Relaxed point defects in SrPdO3 (C2/c)

Each is one defect in a periodic cell, named by the atoms that it adds and removes. Nearby atoms may have rearranged, and its site needn't be the most stable one. Unless it was free, the lattice is the bulk crystal's, which may come from another functional.

One O vacancy (O53Pd18Sr18, charge +2), loosely relaxed in r2SCAN:
89
Lattice="0 -9.6133 0 8.3575 -4.8066 -0.01 -0.8274 0 14.1797" pbc="T T T"
Pd 0.01 -9.57 0.003
O 1.572 -1.118 0.603
O 4.444 -5.788 0.68
O 7.336 -10.276 0.765
Sr -0.036 -3.085 1.165
O 4.519 -10.669 1.335
Sr 2.891 -8.027 1.344
O 1.722 -5.796 1.394
O 7.215 -5.661 1.417
O 3.047 -3.472 1.419
Sr 5.516 -3.341 1.434
O 0.445 -8.33 1.506
O 5.792 -8.25 1.452
Pd 2.739 -11.254 2.145
Pd -0.016 -6.487 2.109
Pd 5.536 -6.431 2.235
O 6.862 -11.806 3.313
O 1.274 -2.348 3.308
O 4.073 -7.116 3.39
O 2.578 -9.696 3.478
Sr 5.26 -9.629 3.535
Sr 2.675 -4.822 3.544
Sr 8.15 -4.84 3.532
O 5.365 -4.89 3.595
O 3.872 -11.923 3.69
O 6.673 -7.149 3.772
O 1.073 -7.001 3.768
Pd 2.409 -1.621 4.842
Pd 5.205 -6.446 4.932
Pd 7.954 -11.289 4.968
O 7.501 -13.135 5.576
O 2.149 -3.438 5.631
O 6.208 -10.615 5.69
O 4.901 -8.275 5.657
Sr 2.427 -8.145 5.651
O 3.427 -5.854 5.74
Sr 5.056 -3.235 5.718
O 0.729 -0.848 5.654
Sr 7.984 -7.888 5.915
O 0.6 -5.479 6.327
O 3.467 -10.534 6.396
O 6.381 -5.927 6.468
Pd 7.94 -14.375 7.074
Pd 5.142 -9.638 7.087
Pd 2.348 -4.82 7.098
O 1.094 -8.402 7.698
O 6.856 -8.841 7.819
O 4.061 -3.999 7.775
O 4.05 -8.623 8.433
O -0.033 -1.374 8.429
O 6.857 -13.45 8.486
Sr 2.441 -11.179 8.512
O 5.352 -11.024 8.522
Sr -0.452 -6.339 8.474
Sr 5.056 -6.339 8.481
O 1.308 -3.777 8.483
O 2.557 -6.152 8.559
Pd 5.111 -12.85 9.306
Pd 2.296 -8.002 9.252
Pd -0.45 -3.154 9.288
O 0.864 -7.323 10.444
O 6.447 -7.253 10.418
O 3.659 -2.569 10.48
O 2.144 -9.566 10.579
Sr 4.981 -9.59 10.597
O 7.733 -9.477 10.624
Sr -0.614 -0.02 10.632
Sr 2.132 -4.797 10.667
O 4.974 -4.762 10.677
O 6.254 -12.135 10.811
O 3.458 -7.371 10.785
O 0.669 -2.451 10.835
Pd 2.002 -8.042 11.953
Pd 7.566 -7.959 11.968
Pd 4.825 -3.2 12.006
O 4.583 -10.959 12.698
Sr 4.689 -6.359 12.745
O 1.737 -6.225 12.746
Sr 2.071 -11.164 12.774
Sr 7.551 -11.142 12.794
O 0.254 -8.628 12.775
O 5.807 -8.569 12.787
O 7.163 -6.17 12.817
O 3.078 -3.837 12.826
O 0.262 -4.025 13.439
O 3.038 -8.841 13.475
O 6.016 -13.223 13.567
Pd 4.765 -9.626 14.162
Pd 1.971 -4.837 14.172

One O vacancy (O53Pd18Sr18, charge +1, atomic moments summing to 0.9 μB), loosely relaxed in r2SCAN:
89
Lattice="0 -9.6133 0 8.3575 -4.8066 -0.01 -0.8274 0 14.1797" pbc="T T T"
Pd 0.011 -9.589 0.001
Pd 2.803 -4.828 0
O 1.571 -1.126 0.608
O 7.339 -10.293 0.708
O 4.459 -5.769 0.679
Sr -0.039 -3.099 1.179
O 4.518 -10.656 1.342
O 5.802 -8.242 1.448
Sr 2.858 -8.013 1.355
O 1.744 -5.78 1.414
O 7.228 -5.66 1.432
O 3.076 -3.457 1.415
Sr 5.549 -3.314 1.426
O 0.41 -8.292 1.453
Pd -0.018 -6.414 2.148
Pd 2.742 -11.249 2.15
Pd 5.541 -6.424 2.236
O 6.853 -11.79 3.311
O 1.274 -2.346 3.306
O 4.072 -7.105 3.382
Sr 8.149 -14.382 3.536
O 2.568 -9.685 3.478
Sr 5.26 -9.618 3.536
Sr 2.677 -4.811 3.545
O 5.375 -4.878 3.595
O 3.873 -11.913 3.7
O 6.674 -7.147 3.773
O 1.085 -6.982 3.767
Pd 2.402 -1.615 4.842
Pd 7.958 -11.208 4.925
Pd 5.203 -6.44 4.927
O 7.539 -13.096 5.632
O 2.137 -3.431 5.636
O 0.714 -0.851 5.641
O 6.188 -10.597 5.668
O 4.873 -8.259 5.66
Sr 2.392 -8.118 5.659
O 3.429 -5.842 5.734
Sr 5.094 -3.22 5.711
Sr 7.984 -7.906 5.902
O 3.453 -10.516 6.395
O 0.603 -5.497 6.38
O 6.378 -5.934 6.465
Pd 7.936 -14.397 7.076
Pd 5.138 -9.63 7.078
Pd 2.353 -4.813 7.098
O 1.108 -8.442 7.714
O 6.861 -8.85 7.809
O 4.076 -3.99 7.764
O -0.03 -1.406 8.438
O 6.854 -13.489 8.502
Sr 2.439 -11.176 8.509
O 5.361 -11.032 8.505
O 4.058 -8.63 8.451
Sr -0.451 -6.375 8.456
Sr 5.062 -6.341 8.483
O 1.324 -3.78 8.491
O 2.569 -6.16 8.554
Pd 5.117 -12.852 9.299
Pd 2.305 -8.008 9.262
Pd -0.442 -3.181 9.291
O 0.863 -7.331 10.442
O 6.446 -7.282 10.411
O 3.657 -2.565 10.466
O 2.148 -9.572 10.588
Sr 4.99 -9.608 10.595
O 7.733 -9.517 10.626
Sr -0.613 -0.049 10.631
Sr 2.125 -4.812 10.667
O 4.97 -4.766 10.669
O 6.255 -12.14 10.813
O 3.458 -7.37 10.798
O 0.67 -2.48 10.842
Pd 1.996 -8.047 11.96
Pd 7.557 -7.985 11.966
Pd 4.815 -3.203 11.996
O 4.564 -10.966 12.703
Sr 4.691 -6.356 12.747
Sr 2.061 -11.164 12.774
Sr 7.554 -11.174 12.807
O 0.254 -8.665 12.76
O 5.792 -8.574 12.778
O 1.732 -6.231 12.76
O 7.16 -6.2 12.809
O 3.069 -3.841 12.808
O 3.024 -8.829 13.488
O 0.259 -4.029 13.451
O 5.996 -13.264 13.551
Pd 4.76 -9.619 14.162

One Sr vacancy (O54Pd18Sr17, charge -2), loosely relaxed in r2SCAN:
89
Lattice="0 -9.6133 0 8.3575 -4.8066 -0.01 -0.8274 0 14.1797" pbc="T T T"
Pd 8.353 -4.809 -0.002
O 7.042 -10.805 0.689
O 1.743 -10.289 0.729
O 4.412 -5.78 0.651
O 4.466 -10.633 1.37
O 5.52 -8.261 1.436
O 0.314 -8.155 1.382
Sr 2.845 -8.043 1.363
O 1.724 -5.839 1.351
O 7.122 -5.446 1.437
O 3.131 -3.399 1.362
Sr 5.604 -3.282 1.35
Pd 2.711 -11.243 2.186
Pd -0.036 -6.353 2.187
Pd 5.558 -6.424 2.176
O 6.872 -11.897 3.347
O 4.072 -7.078 3.364
O 1.286 -2.288 3.391
Sr -0.138 -9.623 3.499
Sr 5.409 -9.616 3.5
Sr 2.491 -4.716 3.469
O 2.586 -9.676 3.56
O 8.127 -9.673 3.612
O 5.374 -4.866 3.555
O 3.863 -11.93 3.738
O 6.656 -7.09 3.742
O 1.116 -7.039 3.737
Pd 7.992 -11.22 4.881
Pd 5.196 -6.399 4.873
Pd 2.421 -1.604 4.89
O 7.72 -13.077 5.628
O 4.918 -8.243 5.643
O 3.425 -5.741 5.635
Sr 5.21 -3.298 5.646
O 6.223 -10.641 5.703
Sr 7.949 -8.065 5.655
Sr 2.425 -8.042 5.663
O 2.071 -3.415 5.679
O 0.652 -1.014 5.703
O 3.49 -10.488 6.44
O 0.708 -5.726 6.439
O 6.278 -5.714 6.423
Pd -0.396 -9.618 7.086
Pd 5.176 -9.613 7.087
Pd 2.387 -4.801 7.076
O 1.314 -8.733 7.719
O 6.874 -8.704 7.748
O 4.09 -3.903 7.715
O 6.909 -13.415 8.478
Sr 2.337 -11.163 8.452
O 5.452 -10.978 8.524
O 4.132 -8.614 8.492
Sr 5.182 -6.355 8.479
Sr -0.431 -6.332 8.476
O 2.702 -6.195 8.486
O 1.332 -3.835 8.513
O -0.147 -1.374 8.55
Pd 5.139 -12.809 9.271
Pd 2.359 -8.009 9.268
Pd -0.425 -3.207 9.323
O 0.872 -7.321 10.385
O 6.453 -7.331 10.439
O 3.657 -2.503 10.385
O 2.162 -9.559 10.608
Sr 4.942 -9.646 10.634
Sr 2.188 -4.841 10.627
O 4.946 -4.757 10.593
Sr 7.72 -4.825 10.643
O -0.603 -4.764 10.655
O 6.25 -12.13 10.84
O 3.466 -7.323 10.829
O 0.694 -2.533 10.876
Pd 1.974 -8.007 11.953
Pd 7.583 -8.032 12.021
Pd 4.753 -3.204 11.955
O 4.434 -11.011 12.737
O 5.819 -8.695 12.744
O 1.674 -6.178 12.726
O 7.3 -6.197 12.75
O 2.983 -3.808 12.745
O 0.218 -8.619 12.754
Sr 4.788 -6.402 12.837
Sr 7.558 -11.129 12.875
Sr 1.942 -1.554 12.902
O 5.766 -4.062 13.436
O 3.049 -8.743 13.46
O 0.196 -3.94 13.603
Pd 4.753 -9.631 14.17
Pd 1.914 -4.785 14.173

One Pd vacancy (O54Pd17Sr18, charge -4), loosely relaxed in r2SCAN:
89
Lattice="0 -9.6133 0 8.3575 -4.8066 -0.01 -0.8274 0 14.1797" pbc="T T T"
Pd 5.568 -9.599 0
O 4.467 -5.683 0.623
O 7.288 -10.379 0.654
O 1.613 -10.515 1.038
Sr 5.775 -12.966 1.137
Sr -0.036 -2.876 1.135
O 0.045 -7.939 1.234
Sr 2.515 -8.173 1.254
O 6.968 -5.625 1.338
O 4.596 -10.661 1.426
O 5.885 -8.188 1.395
O 1.76 -5.811 1.406
O 3.194 -3.444 1.417
Pd 5.436 -6.414 2.215
Pd -0.046 -6.284 2.216
Pd 2.872 -11.287 2.263
O 6.846 -11.833 3.329
Sr -0.125 -9.589 3.307
O 3.958 -7.158 3.413
O 1.347 -2.349 3.36
Sr 5.401 -9.58 3.508
Sr 2.562 -4.769 3.528
O 2.651 -9.716 3.588
O 5.262 -4.881 3.573
O 8.139 -9.586 3.699
O 1.071 -7.058 3.732
O 6.601 -7.078 3.737
O 3.946 -11.967 3.896
Pd 7.965 -11.203 4.895
Pd 5.13 -6.426 4.892
Pd 2.426 -1.636 4.928
O 7.729 -13.09 5.584
O 4.88 -8.266 5.643
Sr 2.37 -8.104 5.624
O 0.639 -0.941 5.631
O 6.193 -10.643 5.695
Sr 7.931 -8.005 5.658
O 3.371 -5.821 5.687
O 2.028 -3.429 5.701
Sr 5.266 -3.324 5.677
O 6.265 -5.757 6.438
O 3.434 -10.471 6.477
O 0.673 -5.725 6.468
Pd 5.166 -9.615 7.079
Pd 2.363 -4.805 7.09
Pd 7.943 -4.807 7.079
O 1.263 -8.664 7.731
O 6.857 -8.696 7.701
O 4.096 -3.951 7.694
O 6.891 -13.478 8.537
Sr 2.264 -11.096 8.494
O 5.501 -10.991 8.469
O 4.157 -8.599 8.483
Sr -0.402 -6.415 8.511
Sr 5.157 -6.315 8.545
O 2.648 -6.153 8.527
O 1.336 -3.777 8.474
O -0.201 -1.331 8.584
Pd 5.104 -12.784 9.241
Pd 2.398 -7.993 9.275
Pd -0.437 -3.218 9.275
O 3.584 -2.453 10.274
O 6.456 -7.364 10.436
O 0.927 -7.341 10.432
O -0.608 -4.835 10.471
Sr 4.966 -9.651 10.642
O 2.266 -9.536 10.596
O 4.879 -4.704 10.581
Sr 2.126 -4.84 10.661
O 6.182 -12.07 10.81
O 3.567 -7.262 10.758
O 0.683 -2.584 10.839
Sr 7.657 -4.832 10.859
Pd 4.658 -3.133 11.907
Pd 7.575 -8.133 11.951
Pd 2.09 -8.006 11.958
O 2.936 -3.762 12.742
O 4.335 -10.977 12.754
O 0.558 -8.797 12.832
O 5.769 -8.607 12.763
O 1.635 -6.231 12.778
O 7.478 -6.476 12.93
Sr 5.012 -6.244 12.913
Sr 7.559 -11.548 13.038
Sr 1.748 -1.46 13.038
O 5.912 -3.902 13.137
O 3.06 -8.742 13.547
O 0.261 -4.002 13.518
Pd 1.962 -4.821 14.17

One Pd vacancy (O54Pd17Sr18, charge -3, atomic moments summing to 0.9 μB), loosely relaxed in r2SCAN:
89
Lattice="0 -9.6133 0 8.3575 -4.8066 -0.01 -0.8274 0 14.1797" pbc="T T T"
Pd 5.572 -9.594 0.001
O 7.276 -10.395 0.641
O 4.45 -5.699 0.614
O 1.624 -10.521 1.021
Sr 5.759 -12.961 1.156
O 0.041 -7.94 1.228
Sr -0.039 -2.861 1.156
Sr 2.515 -8.166 1.275
O 6.959 -5.614 1.336
O 4.595 -10.656 1.423
O 5.89 -8.186 1.391
O 1.755 -5.808 1.406
O 3.19 -3.446 1.413
Pd 5.434 -6.409 2.208
Pd -0.052 -6.284 2.208
Pd 2.87 -11.286 2.26
O 6.843 -11.831 3.325
Sr -0.138 -9.58 3.33
O 3.964 -7.158 3.401
O 1.347 -2.344 3.355
Sr 5.396 -9.578 3.518
Sr 2.552 -4.761 3.537
O 2.647 -9.716 3.576
O 5.254 -4.881 3.561
O 8.138 -9.587 3.686
O 1.062 -7.058 3.715
O 6.599 -7.07 3.723
O 3.944 -11.961 3.886
Pd 7.964 -11.199 4.89
Pd 5.129 -6.424 4.887
Pd 2.427 -1.632 4.925
O 7.728 -13.083 5.588
O 4.883 -8.259 5.645
Sr 2.367 -8.101 5.635
O 0.644 -0.935 5.631
O 6.197 -10.638 5.695
Sr 7.928 -8.002 5.664
O 3.375 -5.818 5.684
O 2.031 -3.421 5.705
Sr 5.259 -3.317 5.683
O 6.271 -5.762 6.427
O 3.433 -10.462 6.469
O 0.675 -5.725 6.46
Pd 5.167 -9.614 7.08
Pd 2.363 -4.806 7.09
Pd -0.414 0 7.089
O 1.259 -8.659 7.742
O 6.855 -8.698 7.708
O 4.096 -3.96 7.701
O 6.886 -13.484 8.538
Sr 2.27 -11.102 8.487
O 5.498 -10.998 8.465
O 4.154 -8.602 8.486
Sr -0.399 -6.417 8.506
Sr 5.161 -6.319 8.534
O 2.646 -6.16 8.525
O 1.332 -3.781 8.475
O -0.199 -1.337 8.58
Pd 5.103 -12.788 9.244
Pd 2.399 -7.996 9.283
Pd -0.436 -3.221 9.279
O 3.586 -2.458 10.283
O 0.929 -7.349 10.447
O 6.465 -7.365 10.452
O -0.608 -4.833 10.485
Sr 4.976 -9.659 10.634
O 2.274 -9.538 10.609
O 4.884 -4.704 10.594
Sr 2.132 -4.842 10.651
O 6.183 -12.075 10.814
O 3.563 -7.261 10.77
Sr 7.669 -4.84 10.836
O 0.685 -2.586 10.843
Pd 4.66 -3.134 11.91
Pd 7.581 -8.132 11.96
Pd 2.092 -8.011 11.963
O 2.938 -3.769 12.745
O 4.341 -10.976 12.759
O 0.567 -8.807 12.835
O 5.773 -8.609 12.764
O 1.631 -6.233 12.781
O 7.482 -6.473 12.936
Sr 5.011 -6.25 12.891
Sr 7.561 -11.562 13.017
Sr 1.764 -1.467 13.019
O 5.902 -3.896 13.153
O 0.274 -3.986 13.529
O 3.075 -8.729 13.555
Pd 1.958 -4.825 14.169

One interstitial Sr atom (O54Pd18Sr19, charge +2), loosely relaxed in r2SCAN:
91
Lattice="0 -9.6133 0 8.3575 -4.8066 -0.01 -0.8274 0 14.1797" pbc="T T T"
O 7.269 -10.593 0.583
O 1.88 -10.289 0.615
O 4.69 -5.453 0.728
O 3.261 -3.061 0.856
Sr 5.757 -12.561 1.014
O 0.395 -8.153 1.316
Sr 2.823 -7.983 1.285
Sr 0.047 -3.366 1.3
O 5.976 -8.251 1.363
O 7.531 -5.893 1.369
O 4.496 -10.379 1.456
O 1.702 -5.471 1.581
Pd 2.789 -11.173 2.145
Pd 5.783 -6.46 2.156
Pd -0.055 -6.408 2.192
Sr 3.655 -4.581 2.701
O 6.819 -12.03 3.234
O 4.179 -7.037 3.223
O 1.315 -2.338 3.283
Sr -0.095 -9.508 3.439
O 2.582 -9.699 3.514
O 7.758 -9.731 3.454
Sr 5.259 -9.509 3.599
O 5.763 -4.925 3.568
O 6.706 -7.226 3.794
O 0.987 -7.033 3.814
O 3.84 -2.348 3.75
Sr 1.508 -4.57 4.328
Pd 5.221 -6.407 4.84
Pd 7.74 -11.261 4.872
Pd 2.375 -1.56 4.889
O 3.465 -5.461 5.443
O 0.675 -0.749 5.58
O 7.543 -13.05 5.67
O 5.991 -10.7 5.657
O 4.769 -8.155 5.716
Sr 5.116 -3.369 5.731
Sr 2.342 -7.971 5.77
Sr 7.769 -7.745 6.013
O 1.897 -3.058 6.181
O 0.47 -5.445 6.306
O 3.282 -10.285 6.418
O 6.252 -5.781 6.436
Pd 7.916 -14.397 7.071
Pd 5.044 -9.647 7.083
Pd 2.315 -4.822 7.112
O 6.711 -8.772 7.827
O 1.023 -8.437 7.766
O 4.003 -3.994 7.768
O 2.766 -6.409 8.21
Sr 7.837 -11.206 8.404
Sr 2.368 -1.748 8.431
O -0.061 -1.507 8.362
O 6.814 -13.559 8.512
O 5.327 -11.074 8.455
O 4.048 -8.727 8.53
Sr 5.164 -6.453 8.505
O 1.246 -4.129 8.614
Pd 2.305 -8.066 9.253
Pd -0.459 -3.28 9.294
Pd 5.08 -3.272 9.265
O 0.864 -7.355 10.431
O 6.486 -7.34 10.438
O 3.636 -2.578 10.438
Sr 4.903 -9.719 10.632
O 2.163 -9.579 10.61
O 7.714 -9.606 10.605
Sr 2.179 -5.053 10.609
O 4.97 -4.8 10.6
Sr -0.564 -0.106 10.587
O 6.219 -12.155 10.767
O 3.472 -7.359 10.774
O 0.711 -2.592 10.777
Pd 7.618 -8.075 11.941
Pd 4.8 -3.277 11.921
Pd 2.029 -8.061 11.959
O 3.084 -4.095 12.604
Sr 7.544 -11.237 12.692
O 0.279 -8.699 12.696
O 5.879 -8.74 12.701
O 7.385 -6.262 12.746
Sr 4.857 -6.4 12.797
Sr 1.974 -1.74 12.781
O 4.409 -11.115 12.85
O 1.595 -6.357 12.919
O 0.314 -4.03 13.446
O 5.945 -4.032 13.378
O 3.301 -8.436 13.457
Pd -0.711 -9.643 14.131
Pd 4.777 -9.59 14.136
Pd 2.021 -4.82 14.095

One interstitial Pd atom (O54Pd19Sr18, charge +2), loosely relaxed in r2SCAN:
91
Lattice="0 -9.6133 0 8.3575 -4.8066 -0.01 -0.8274 0 14.1797" pbc="T T T"
Pd 5.512 -9.696 0
Pd 0.023 -9.534 0.008
Pd 6.941 -7.214 0
Pd 2.78 -4.807 -0.004
O 7.24 -10.565 0.642
O 4.43 -5.79 0.69
O 1.608 -1.002 0.672
O 4.531 -10.601 1.444
O 5.916 -8.206 1.389
Sr 2.782 -8.015 1.4
O 1.701 -5.756 1.424
O 7.296 -5.828 1.388
Sr 5.518 -3.274 1.416
O 0.299 -8.264 1.469
O 3.011 -3.427 1.457
Sr 0.404 -3.507 1.621
Pd 2.765 -11.174 2.221
Pd -0.052 -6.451 2.211
Pd 5.514 -6.391 2.296
O 6.864 -11.945 3.353
O 4.065 -7.124 3.386
O 1.311 -2.219 3.405
O 8.145 -9.705 3.548
O 2.612 -9.645 3.558
Sr 5.408 -9.589 3.574
Sr 2.665 -4.873 3.623
O 5.336 -4.861 3.588
Sr -0.21 -0.006 3.608
O 3.905 -11.863 3.741
O 1.094 -7.11 3.749
O 6.654 -7.075 3.807
Pd 7.99 -11.227 4.895
Pd 2.45 -1.588 4.913
Pd 5.18 -6.426 4.964
O 2.219 -3.444 5.622
O 7.694 -13.033 5.66
O 6.258 -10.561 5.69
O 4.849 -8.254 5.659
Sr 2.373 -8.125 5.701
Sr -0.312 -3.275 5.716
O 0.68 -0.992 5.741
O 3.408 -5.907 5.791
Sr 5.178 -3.2 5.766
O 0.633 -5.577 6.409
O 6.182 -5.544 6.425
O 3.572 -10.644 6.455
Pd 7.924 -14.405 7.087
Pd 5.163 -9.595 7.085
Pd 2.361 -4.797 7.092
O 1.227 -8.679 7.737
O 6.703 -8.457 7.691
O 4.076 -3.986 7.776
Sr -0.405 -6.375 8.446
Sr 5.051 -6.362 8.405
O 1.284 -3.713 8.395
O 6.874 -13.39 8.477
Sr 2.32 -11.091 8.461
O 5.486 -10.954 8.5
O 4.02 -8.652 8.467
O -0.175 -1.33 8.533
O 2.507 -6.164 8.556
Pd -0.481 -3.161 9.214
Pd 5.115 -12.765 9.261
Pd 2.273 -8.018 9.283
O 6.414 -7.316 10.377
O 3.646 -2.464 10.409
O 0.827 -7.335 10.459
O 2.097 -9.572 10.63
Sr 4.917 -9.604 10.582
O 7.721 -9.541 10.559
Sr 7.661 -4.808 10.602
Sr 2.074 -4.725 10.55
O 4.939 -4.682 10.584
O 6.232 -12.067 10.819
O 3.408 -7.385 10.796
O 0.647 -2.501 10.799
Pd 7.545 -8.021 11.875
Pd 4.78 -12.756 11.956
Pd 1.959 -8.052 11.976
Sr 4.356 -6.051 12.515
Sr 7.579 -11.124 12.75
O 4.433 -10.963 12.713
O 1.736 -6.185 12.726
O 3.026 -3.843 12.745
O 0.186 -8.621 12.753
O 5.745 -8.581 12.785
O 7.135 -6.217 12.789
Sr 1.938 -1.579 12.791
O 2.957 -8.848 13.532
O 0.26 -3.904 13.466
O 5.805 -3.913 13.509

One interstitial Pd atom (O54Pd19Sr18, charge +1, atomic moments summing to 0.9 μB), loosely relaxed in r2SCAN:
91
Lattice="0 -9.6133 0 8.3575 -4.8066 -0.01 -0.8274 0 14.1797" pbc="T T T"
Pd 5.517 -9.697 -0.001
Pd 0.021 -9.533 0.01
Pd 6.937 -7.208 -0.002
O 7.247 -10.578 0.644
O 4.432 -5.796 0.698
O 1.613 -1.014 0.695
O 4.526 -10.614 1.442
O 5.931 -8.216 1.389
Sr 2.785 -8.031 1.4
O 1.706 -5.768 1.418
O 7.279 -5.828 1.395
Sr 5.521 -3.286 1.409
O 0.304 -8.274 1.473
O 3.015 -3.441 1.465
Sr 0.41 -3.511 1.621
Pd 2.775 -11.194 2.228
Pd -0.041 -6.461 2.206
Pd 5.518 -6.409 2.301
O 6.864 -11.952 3.347
O 4.051 -7.139 3.395
O 1.302 -2.235 3.42
O 8.149 -9.713 3.547
O 2.614 -9.659 3.568
Sr 5.407 -9.603 3.57
Sr 2.667 -4.884 3.619
O 5.335 -4.874 3.591
Sr -0.207 -0.023 3.605
O 3.915 -11.878 3.761
O 1.1 -7.12 3.752
O 6.657 -7.092 3.819
Pd 7.988 -11.236 4.891
Pd 2.45 -1.601 4.919
Pd 5.174 -6.44 4.964
O 2.221 -3.458 5.619
O 7.689 -13.042 5.654
O 6.263 -10.565 5.691
O 4.839 -8.267 5.657
Sr 2.37 -8.132 5.692
Sr -0.307 -3.283 5.713
O 0.682 -0.997 5.749
O 3.408 -5.915 5.796
Sr 5.179 -3.207 5.769
O 0.633 -5.586 6.406
O 6.179 -5.552 6.425
O 3.579 -10.662 6.459
Pd 7.92 -14.404 7.087
Pd 5.164 -9.595 7.084
Pd 2.359 -4.797 7.092
O 1.215 -8.656 7.737
O 6.688 -8.427 7.694
O 4.08 -3.997 7.782
Sr -0.398 -6.38 8.449
Sr 5.043 -6.361 8.414
O 1.278 -3.696 8.378
O 6.869 -13.386 8.476
Sr 2.312 -11.072 8.467
O 5.499 -10.947 8.497
O 4.011 -8.656 8.464
O -0.176 -1.315 8.538
O 2.497 -6.152 8.562
Pd -0.479 -3.147 9.216
Pd 5.113 -12.753 9.259
Pd 2.276 -8.008 9.284
O 6.411 -7.299 10.372
O 3.635 -2.446 10.391
O 7.722 -9.533 10.546
O 0.822 -7.323 10.454
Sr 2.068 -4.701 10.549
O 2.091 -9.564 10.627
Sr 4.922 -9.594 10.582
Sr 7.657 -4.792 10.613
O 4.931 -4.67 10.582
O 6.228 -12.054 10.821
O 3.427 -7.382 10.785
O 0.663 -2.485 10.789
Pd 7.545 -8.007 11.868
Pd 4.762 -12.742 11.954
Pd 1.957 -8.039 11.974
Sr 4.359 -6.047 12.518
Sr 7.586 -11.117 12.746
O 4.419 -10.951 12.709
O 1.746 -6.172 12.716
O 3.02 -3.83 12.746
O 0.198 -8.61 12.758
O 5.763 -8.581 12.78
O 7.134 -6.208 12.792
Sr 1.929 -1.563 12.798
O 2.967 -8.826 13.525
O 0.254 -3.903 13.456
O 5.797 -3.901 13.491
Pd 1.956 -4.807 14.174

O in place of one Sr atom (O55Pd18Sr17, charge -2), loosely relaxed in r2SCAN:
90
Lattice="0 -9.6133 0 8.3575 -4.8066 -0.01 -0.8274 0 14.1797" pbc="T T T"
Pd 8.345 -14.402 0
O 7.039 -10.886 0.641
O 4.373 -5.869 0.649
O 1.764 -10.236 0.722
O 7.565 -8.231 1.336
O 7.301 -5.874 1.277
O 1.684 -5.835 1.299
O 3.181 -3.324 1.295
Sr 5.585 -12.806 1.395
O 6.24 -8.321 1.417
Sr 2.75 -8.02 1.363
O 4.451 -10.356 1.473
O 0.168 -8.223 1.479
Pd 2.729 -11.191 2.187
Pd -0.062 -6.352 2.178
Pd 5.583 -6.358 2.164
O 4.104 -7.125 3.32
O 6.85 -11.862 3.36
Sr 2.503 -4.707 3.42
O 1.31 -2.289 3.373
Sr -0.189 -0.094 3.496
O 2.549 -9.665 3.584
O 8.119 -9.663 3.621
Sr 5.396 -9.561 3.601
O 5.314 -4.806 3.612
O 3.872 -11.895 3.731
O 1.107 -7.006 3.716
O 6.662 -7.032 3.786
Pd 7.993 -11.209 4.885
Pd 5.169 -6.382 4.878
Pd 2.415 -1.606 4.897
O 7.747 -13.088 5.606
O 3.385 -5.763 5.611
O 2.086 -3.441 5.645
O 6.233 -10.612 5.712
O 4.862 -8.223 5.68
Sr 7.96 -8.07 5.658
Sr 2.364 -8.03 5.671
Sr 5.208 -3.264 5.688
O 0.644 -1.035 5.712
O 0.74 -5.792 6.443
O 6.243 -5.682 6.429
O 3.538 -10.603 6.46
Pd -0.407 -9.615 7.082
Pd 5.165 -9.612 7.099
Pd 2.385 -4.813 7.06
O 1.335 -8.805 7.743
O 6.874 -8.715 7.736
O 4.115 -3.973 7.741
O 6.931 -13.372 8.466
Sr 2.319 -11.152 8.476
O 5.462 -10.976 8.53
O 4.125 -8.631 8.512
Sr 5.171 -6.364 8.486
Sr -0.419 -6.305 8.493
O 2.675 -6.209 8.482
O 1.331 -3.817 8.479
O -0.191 -1.358 8.557
Pd 5.156 -12.808 9.275
Pd 2.359 -8.021 9.283
Pd -0.427 -3.202 9.295
O 6.448 -7.356 10.427
O 0.878 -7.34 10.414
O 3.668 -2.521 10.393
Sr 4.898 -9.679 10.646
O -0.558 -4.76 10.626
Sr 2.217 -4.84 10.589
O 4.991 -4.747 10.606
Sr -0.603 -9.576 10.655
O 2.181 -9.553 10.655
O 3.477 -7.307 10.823
O 0.701 -2.511 10.825
O 6.244 -12.103 10.863
Pd 2.006 -7.981 11.995
Pd 7.607 -8.028 11.984
Pd 4.749 -3.205 11.985
O 5.899 -8.828 12.682
O 7.389 -6.157 12.698
O 1.668 -6.139 12.706
O 2.997 -3.853 12.707
Sr 7.578 -11.062 12.833
O 4.287 -11.043 12.799
O 0.243 -8.529 12.821
Sr 4.864 -6.439 12.848
Sr 1.841 -1.637 12.91
O 3.249 -8.467 13.51
O 5.73 -4.075 13.499
O 0.308 -3.8 13.566
Pd 4.799 -9.653 14.15
Pd 1.943 -4.778 14.152
